Relaxed surfaces of PmSe (Fm-3m)

Miller indices refer to the conventional cell with roughly a = 5.9 Å. A slab's termination, or an adsorbate's site, needn't be the most stable one. Unless it was free, the lattice is the bulk crystal's, which may come from another functional.

A (100) slab (5 Pm and 5 Se atoms), relaxed in r2SCAN:
10
Lattice="4.1874 0 0 0 4.1874 0 0 0 27.3238" pbc="T T F"
Se 0 0 7.512
Pm 2.094 2.094 7.945
Pm 0 0 10.575
Se 2.094 2.094 10.769
Se 0 0 13.662
Pm 2.094 2.094 13.662
Se 2.094 2.094 16.555
Pm 0 0 16.749
Pm 2.094 2.094 19.379
Se 0 0 19.812
